Relaxed surfaces of Ni5B2 (C2/c)

Miller indices refer to the conventional cell with roughly a = 11.3 Å, b = 4.5 Å, c = 5.1 Å, beta = 97.7°. A slab's termination, or an adsorbate's site, needn't be the most stable one. Unless it was free, the lattice is the bulk crystal's, which may come from another functional.

A (11-1) slab (12 B and 30 Ni atoms), relaxed in r2SCAN:
42
Lattice="6.0323 0 0 2.276 6.3906 0 0 0 23.4785" pbc="T T F"
Ni 6.007 2.871 7.256
Ni 4.519 4.865 7.496
Ni 1.474 0.982 7.639
B 5.366 1.052 7.707
Ni 2.201 5.546 7.84
B 6.507 4.645 7.945
Ni 3.771 0.104 8.347
Ni 3.956 2.489 8.479
Ni 1.703 3.316 8.915
B 3.399 4.396 8.998
B 2.43 1.45 9.27
Ni 6.027 1.593 9.469
Ni 5.483 4.094 9.554
Ni 3.997 6.073 9.918
Ni 7.631 5.41 10.251
Ni 3.867 0.984 10.661
Ni 3.304 3.575 10.816
B 6.939 3.642 10.856
B 5.921 0.688 11.201
Ni 1.659 1.797 11.204
Ni 5.435 2.584 11.705
Ni 5.567 5.029 11.773
B 2.805 0.534 12.277
Ni 3.311 5.816 12.274
B 4.063 3.971 12.622
Ni 1.665 4.038 12.662
Ni 4.859 0.238 12.818
Ni 3.371 2.202 13.228
Ni 0.973 1.539 13.56
Ni 5.519 3.518 13.924
Ni 4.975 6.02 14.01
B 2.54 6.163 14.208
B 1.571 3.216 14.481
Ni 3.267 4.296 14.563
Ni 7.046 5.123 14.999
Ni 4.955 1.118 15.132
B 4.495 2.967 15.534
Ni 2.769 2.066 15.639
Ni 1.22 0.24 15.839
B 3.36 0.17 15.772
Ni 6.483 2.748 15.982
Ni 4.996 4.742 16.222

A (11-1) slab with Cl added as an adsorbate (12 B, 1 Cl and 30 Ni atoms), relaxed in r2SCAN with the first 27 atoms held:
43
Lattice="6.0323 0 0 2.276 6.3906 0 0 0 23.4785" pbc="T T F"
Ni 6.007 2.871 6.006
Ni 4.519 4.865 6.246
Ni 1.474 0.982 6.389
B 5.366 1.052 6.457
Ni 2.201 5.546 6.59
B 6.507 4.645 6.695
Ni 3.771 0.104 7.097
Ni 3.956 2.489 7.229
Ni 1.703 3.316 7.665
B 3.399 4.396 7.748
B 2.43 1.45 8.02
Ni 6.027 1.593 8.219
Ni 5.483 4.094 8.304
Ni 3.997 6.073 8.668
Ni 7.631 5.41 9.001
Ni 3.867 0.984 9.411
Ni 3.304 3.575 9.566
B 6.939 3.642 9.606
B 5.921 0.688 9.951
Ni 1.659 1.797 9.954
Ni 5.435 2.584 10.455
Ni 5.567 5.029 10.523
B 2.805 0.534 11.027
Ni 3.311 5.816 11.024
Ni 1.665 4.038 11.412
B 4.063 3.971 11.372
Ni 4.859 0.238 11.568
Ni 3.363 2.204 12.045
Ni 0.973 1.551 12.282
Ni 5.551 3.521 12.679
Ni 4.955 6.009 12.745
B 2.58 6.199 12.983
B 1.598 3.201 13.241
Ni 3.274 4.32 13.314
Ni 7.062 5.156 13.704
Ni 4.965 1.178 13.817
B 4.526 3.026 14.283
B 3.414 0.199 14.44
Ni 2.819 2.144 14.542
Ni 1.283 0.28 14.628
Ni 6.471 2.839 14.789
Ni 5.019 4.796 14.975
Cl 1.387 1.734 16.426

A (11-1) slab with Cl added as an adsorbate (12 B, 1 Cl and 30 Ni atoms), relaxed in r2SCAN with the first 27 atoms held:
43
Lattice="6.0323 0 0 2.276 6.3906 0 0 0 23.4785" pbc="T T F"
Ni 6.007 2.871 6.006
Ni 4.519 4.865 6.246
Ni 1.474 0.982 6.389
B 5.366 1.052 6.457
Ni 2.201 5.546 6.59
B 6.507 4.645 6.695
Ni 3.771 0.104 7.097
Ni 3.956 2.489 7.229
Ni 1.703 3.316 7.665
B 3.399 4.396 7.748
B 2.43 1.45 8.02
Ni 6.027 1.593 8.219
Ni 5.483 4.094 8.304
Ni 3.997 6.073 8.668
Ni 7.631 5.41 9.001
Ni 3.867 0.984 9.411
Ni 3.304 3.575 9.566
B 6.939 3.642 9.606
B 5.921 0.688 9.951
Ni 1.659 1.797 9.954
Ni 5.435 2.584 10.455
Ni 5.567 5.029 10.523
B 2.805 0.534 11.027
Ni 3.311 5.816 11.024
Ni 1.665 4.038 11.412
B 4.063 3.971 11.372
Ni 4.859 0.238 11.568
Ni 3.371 2.201 11.986
Ni 0.972 1.55 12.327
Ni 5.531 3.503 12.674
Ni 4.961 5.998 12.754
B 2.557 6.169 12.963
B 1.578 3.216 13.243
Ni 3.287 4.301 13.318
Ni 7.053 5.139 13.697
Ni 4.954 1.138 13.847
B 4.499 2.997 14.253
Ni 2.782 2.078 14.4
B 3.353 0.167 14.487
Ni 1.238 0.231 14.591
Ni 6.497 2.756 14.808
Ni 5.029 4.754 15.111
Cl 6.319 3.908 16.678

A (11-1) slab (12 B and 30 Ni atoms), relaxed in HSE06+D4 with the first 27 atoms held:
42
Lattice="6.0323 0 0 2.276 6.3906 0 0 0 23.4785" pbc="T T F"
Ni 6.007 2.871 6.006
Ni 4.519 4.865 6.246
Ni 1.474 0.982 6.389
B 5.366 1.052 6.457
Ni 2.201 5.546 6.59
B 6.507 4.645 6.695
Ni 3.771 0.104 7.097
Ni 3.956 2.489 7.229
Ni 1.703 3.316 7.665
B 3.399 4.396 7.748
B 2.43 1.45 8.02
Ni 6.027 1.593 8.219
Ni 5.483 4.094 8.304
Ni 3.997 6.073 8.668
Ni 7.631 5.41 9.001
Ni 3.867 0.984 9.411
Ni 3.304 3.575 9.566
B 6.939 3.642 9.606
B 5.921 0.688 9.951
Ni 1.659 1.797 9.954
Ni 5.435 2.584 10.455
Ni 5.567 5.029 10.523
B 2.805 0.534 11.027
Ni 3.311 5.816 11.024
Ni 1.665 4.038 11.412
B 4.063 3.971 11.372
Ni 4.859 0.238 11.568
Ni 3.375 2.203 11.941
Ni 0.973 1.555 12.283
Ni 5.516 3.53 12.64
Ni 4.965 6.036 12.729
B 2.552 6.193 12.93
B 1.554 3.231 13.192
Ni 3.256 4.307 13.263
Ni 7.053 5.159 13.688
Ni 4.962 1.158 13.852
B 4.486 3.003 14.192
Ni 2.772 2.087 14.343
B 3.373 0.189 14.427
Ni 1.215 0.242 14.554
Ni 6.483 2.812 14.708
Ni 4.99 4.768 14.953

A (11-1) slab with Cl added as an adsorbate (12 B, 1 Cl and 30 Ni atoms), relaxed in HSE06+D4 with the first 27 atoms held:
43
Lattice="6.0323 0 0 2.276 6.3906 0 0 0 23.4785" pbc="T T F"
Ni 6.007 2.871 6.006
Ni 4.519 4.865 6.246
Ni 1.474 0.982 6.389
B 5.366 1.052 6.457
Ni 2.201 5.546 6.59
B 6.507 4.645 6.695
Ni 3.771 0.104 7.097
Ni 3.956 2.489 7.229
Ni 1.703 3.316 7.665
B 3.399 4.396 7.748
B 2.43 1.45 8.02
Ni 6.027 1.593 8.219
Ni 5.483 4.094 8.304
Ni 3.997 6.073 8.668
Ni 7.631 5.41 9.001
Ni 3.867 0.984 9.411
Ni 3.304 3.575 9.566
B 6.939 3.642 9.606
B 5.921 0.688 9.951
Ni 1.659 1.797 9.954
Ni 5.435 2.584 10.455
Ni 5.567 5.029 10.523
B 2.805 0.534 11.027
Ni 3.311 5.816 11.024
Ni 1.665 4.038 11.412
B 4.063 3.971 11.372
Ni 4.859 0.238 11.568
Ni 3.377 2.201 12.024
Ni 0.976 1.558 12.26
Ni 5.558 3.536 12.639
Ni 4.964 5.995 12.703
B 2.575 6.212 12.939
B 1.586 3.213 13.193
Ni 3.263 4.333 13.262
Ni 7.062 5.175 13.661
Ni 4.972 1.189 13.815
B 4.525 3.048 14.178
B 3.395 0.206 14.355
Ni 2.82 2.163 14.499
Ni 1.294 0.283 14.574
Ni 6.478 2.856 14.742
Ni 4.992 4.792 14.972
Cl 1.371 1.695 16.333
